Relaxed crystal structures

EuMgH4 (Cmc21), relaxed in r2SCAN:
{"group": "Cmc2_1", "cell": {"a": 3.861, "b": 13.106, "c": 5.545}, "sites": [["Eu", "4a", 0, 0.8482, 0.455], ["Mg", "4a", 0, 0.4165, 0.0059], ["H", "4a", 0, 0.2972, 0.2074], ["H", "4a", 0, 0.3321, 0.7282], ["H", "4a", 0, 0.4553, 0.3584], ["H", "4a", 0, 0.9323, 0.052]]}

EuMg2F6 (P4/mmm), relaxed in r2SCAN:
{"group": "P4/mmm", "cell": {"a": 3.9, "c": 8.036}, "sites": [["Eu", "1a", 0, 0, 0], ["Mg", "2h", 0.5, 0.5, 0.2681], ["F", "4i", 0, 0.5, 0.2173], ["F", "1c", 0.5, 0.5, 0], ["F", "1d", 0.5, 0.5, 0.5]]}

LiEuMgF5 (Amm2), relaxed in r2SCAN:
{"group": "Amm2", "cell": {"a": 3.923, "b": 3.932, "c": 11.829}, "sites": [["Eu", "2a", 0, 0, 0], ["Mg", "2b", 0.5, 0, 0.6874], ["Li", "2b", 0.5, 0, 0.3573], ["F", "2b", 0.5, 0, 0.5205], ["F", "2b", 0.5, 0, 0.1795], ["F", "2b", 0.5, 0, 0.8538], ["F", "2a", 0, 0, 0.6629], ["F", "2a", 0, 0, 0.3749]]}

Eu2MgF6 (I4/mmm), relaxed in r2SCAN:
{"group": "I4/mmm", "cell": {"a": 3.883, "c": 15.78}, "sites": [["Eu", "4e", 0, 0, 0.3448], ["Mg", "2a", 0, 0, 0], ["F", "4c", 0, 0.5, 0], ["F", "4d", 0, 0.5, 0.25], ["F", "4e", 0, 0, 0.1227]]}

EuMgF4 (Cmcm), relaxed in r2SCAN:
{"group": "Cmcm", "cell": {"a": 3.89, "b": 20.571, "c": 3.86}, "sites": [["Eu", "4c", 0, 0.3229, 0.25], ["Mg", "4c", 0, 0.057, 0.25], ["F", "4c", 0, 0.9573, 0.25], ["F", "4c", 0, 0.5693, 0.25], ["F", "4c", 0, 0.1515, 0.25], ["F", "4c", 0, 0.7509, 0.25]]}

EuMgHF3 (Cmc21), relaxed in r2SCAN:
{"group": "Cmc2_1", "cell": {"a": 3.921, "b": 14.377, "c": 5.645}, "sites": [["Eu", "4a", 0, 0.8438, 0.455], ["Mg", "4a", 0, 0.4158, 0.0092], ["F", "4a", 0, 0.2979, 0.1987], ["F", "4a", 0, 0.3384, 0.7261], ["F", "4a", 0, 0.4649, 0.3462], ["H", "4a", 0, 0.9167, 0.0315]]}

EuMgHF3 (Cmc21), relaxed in r2SCAN:
{"group": "Cmc2_1", "cell": {"a": 3.942, "b": 14.109, "c": 5.585}, "sites": [["Eu", "4a", 0, 0.838, 0.455], ["Mg", "4a", 0, 0.4138, 0.0162], ["H", "4a", 0, 0.2984, 0.2062], ["F", "4a", 0, 0.3326, 0.7311], ["F", "4a", 0, 0.4644, 0.3538], ["F", "4a", 0, 0.9148, 0.0331]]}
